Relaxed structures from a DFT study of the aqueous equilibrium [SbCl3(OH)]⁻ + H2O ⇌ [SbCl3(OH)2]²⁻ + H⁺

They can include metastable forms and fragments. Learned potentials proposed many of the starting structures.

A dissolved species (3 Cl, 1 H, 1 O and 1 Sb atoms, charge -1, singlet), relaxed in B3LYP-D4 in a continuum of water:
6
pbc="F F F"
Sb 0.276 0.682 0.498
Cl -2.345 1.073 0.113
Cl 2.713 -0.182 0.84
Cl 0.698 1.043 -1.905
O -0.194 -1.271 0.319
H -1.147 -1.345 0.134

A dissolved species (3 Cl, 3 H, 2 O and 1 Sb atoms, charge -1, singlet), relaxed in B3LYP-D4 in a continuum of water:
9
pbc="F F F"
Sb 0.399 0.528 -0.744
Cl 1.718 -1.749 -1.284
Cl -0.162 0.883 -3.189
Cl -1.275 2.399 0.019
O 0.71 -0.056 1.858
O -1.172 -0.715 -0.479
H 0.793 0.771 2.36
H -0.127 -0.444 2.163
H -0.883 -1.616 -0.705

A dissolved species (3 Cl, 3 H, 2 O and 1 Sb atoms, charge -1, singlet), relaxed in B3LYP-D4 in a continuum of water:
9
pbc="F F F"
Sb 0.093 0.84 0.626
Cl 1.562 -0.416 2.389
Cl -1.426 1.842 2.383
Cl -1.544 1.558 -1.39
O 1.507 -0.451 -1.287
O -0.97 -0.878 0.587
H 1.039 -0.314 -2.128
H -1.689 -0.775 -0.06
H 1.428 -1.405 -1.121

A dissolved species with 12 outer waters (3 Cl, 25 H, 13 O and 1 Sb atoms, charge -1, singlet), relaxed in B3LYP-D4 in a continuum of water:
42
pbc="F F F"
Sb 1.353 1.808 2.348
Cl -0.989 2.998 2.877
Cl 3.649 0.593 1.69
Cl 1.832 3.512 0.664
O 0.438 0.581 1.044
H -0.549 0.512 1.195
O 3.312 0.188 -1.531
H 2.401 0.54 -1.666
H 3.486 0.354 -0.585
O 2.259 -2.425 -1.374
H 1.85 -2.385 -0.475
H 2.735 -1.567 -1.453
O 0.982 -2.119 1.047
H 0.856 -1.139 1.035
H 1.584 -2.273 1.81
O -2.208 0.309 1.474
H -2.39 1.089 2.025
H -2.704 0.441 0.618
O 2.857 -2.225 3.098
H 3.204 -1.353 2.822
H 2.49 -2.074 3.983
O -2.401 -2.12 -1.377
H -1.538 -2.004 -1.836
H -2.166 -2.318 -0.44
O -1.733 2.335 -2.047
H -0.865 1.877 -1.957
H -1.738 3.01 -1.33
O -1.752 -2.475 1.33
H -0.767 -2.462 1.288
H -1.982 -1.553 1.566
O -3.392 0.431 -0.934
H -3.055 -0.461 -1.196
H -2.819 1.086 -1.404
O 0.016 -1.638 -2.665
H 0.845 -2.029 -2.274
H 0.072 -1.791 -3.62
O 0.612 0.895 -1.683
H 0.338 0.028 -2.063
H 0.541 0.782 -0.704
O -1.854 4.218 0.003
H -1.547 3.851 0.856
H -1.265 4.97 -0.163

A dissolved species with 12 outer waters (3 Cl, 27 H, 14 O and 1 Sb atoms, charge -1, singlet), relaxed in B3LYP-D4 in a continuum of water:
45
pbc="F F F"
Sb 0.742 1.507 2.558
Cl 1.871 0.132 4.313
Cl -0.546 2.813 4.296
Cl -0.679 3.083 0.4
O 1.968 -0.178 0.949
O -0.715 0.11 2.478
H 1.592 0.058 0.065
H -1.472 0.33 1.866
H 1.586 -1.059 1.171
O 0.137 -3.483 4.168
H -0.449 -2.735 4.446
H 0.931 -3.397 4.716
O -1.711 -0.859 -1.352
H -0.845 -0.389 -1.273
H -1.535 -1.781 -1.038
O -2.716 0.66 0.731
H -2.337 1.531 0.494
H -2.458 0.076 -0.024
O -1.168 -3.344 -0.316
H -0.582 -3.868 -0.883
H -0.592 -3.027 0.428
O 0.334 -2.277 1.678
H 0.39 -2.803 2.511
H -0.142 -1.455 1.956
O 0.233 1.445 -3.833
H -0.518 0.824 -3.997
H -0.188 2.288 -3.539
O -0.932 3.726 -2.776
H -0.446 4.545 -2.958
H -0.85 3.6 -1.807
O 4.587 0.51 1.511
H 5.121 0.318 0.726
H 3.677 0.225 1.269
O 0.583 0.663 -1.221
H 0.205 1.453 -0.778
H 0.624 0.909 -2.177
O -1.54 -1.347 4.642
H -1.257 -0.756 3.901
H -1.344 -0.846 5.448
O -1.872 -0.34 -4.045
H -1.875 -0.636 -3.1
H -1.656 -1.133 -4.558
O 1.852 1.81 -6.028
H 1.281 1.668 -5.235
H 2.708 1.428 -5.785

A dissolved species (3 Cl, 2 H, 2 O and 1 Sb atoms, charge -2, singlet), relaxed in B3LYP-D4 in a continuum of water:
8
pbc="F F F"
Sb 0.297 -0.448 -0.441
Cl 0.647 -2.529 1.178
Cl -0.57 1.508 -2.14
Cl 2.91 1.038 0.439
O -0.155 0.736 1.142
O -1.67 -1.044 -0.49
H 0.692 1.164 1.377
H -2.151 -0.425 -1.065

A dissolved species with 12 outer waters (3 Cl, 26 H, 14 O and 1 Sb atoms, charge -2, singlet), relaxed in B3LYP-D4 in a continuum of water:
44
pbc="F F F"
Sb 0.995 -1.785 -1.265
Cl 1.581 -3.184 1.059
Cl 0.211 -0.507 -3.473
Cl 3.052 0.453 -0.31
O -0.058 -0.421 -0.178
O -0.648 -2.964 -1.357
H 0.578 0.196 0.228
H -1.426 -2.536 -1.802
O 2.134 -0.415 2.607
H 2.492 -0.007 1.788
H 1.948 -1.332 2.32
O -1.679 -3.911 0.974
H -1.311 -3.606 0.103
H -0.882 -4.133 1.482
O -2.768 -1.725 -2.573
H -2.22 -1.049 -3.007
H -3.214 -1.253 -1.825
O 2.892 5.362 0.06
H 2.36 6.098 -0.275
H 2.333 4.561 -0.093
O 1.37 3.109 -0.378
H 1.931 2.301 -0.341
H 0.68 2.974 0.322
O -3.886 -0.382 -0.428
H -3.358 -0.742 0.323
H -3.39 0.435 -0.655
O -0.713 2.729 1.379
H -1.258 2.349 0.653
H -0.59 1.981 2.012
O -1.905 1.51 -0.845
H -1.484 2.022 -1.571
H -1.277 0.762 -0.706
O -2.031 -1.187 1.525
H -1.311 -0.926 0.899
H -1.991 -2.17 1.503
O -0.13 2.675 -2.682
H 0.105 1.773 -2.97
H 0.457 2.852 -1.908
O 4.661 -3.224 0.086
H 3.736 -3.249 0.403
H 4.945 -4.15 0.102
O -0.413 0.578 3.125
H -1.011 -0.092 2.732
H 0.494 0.231 2.951
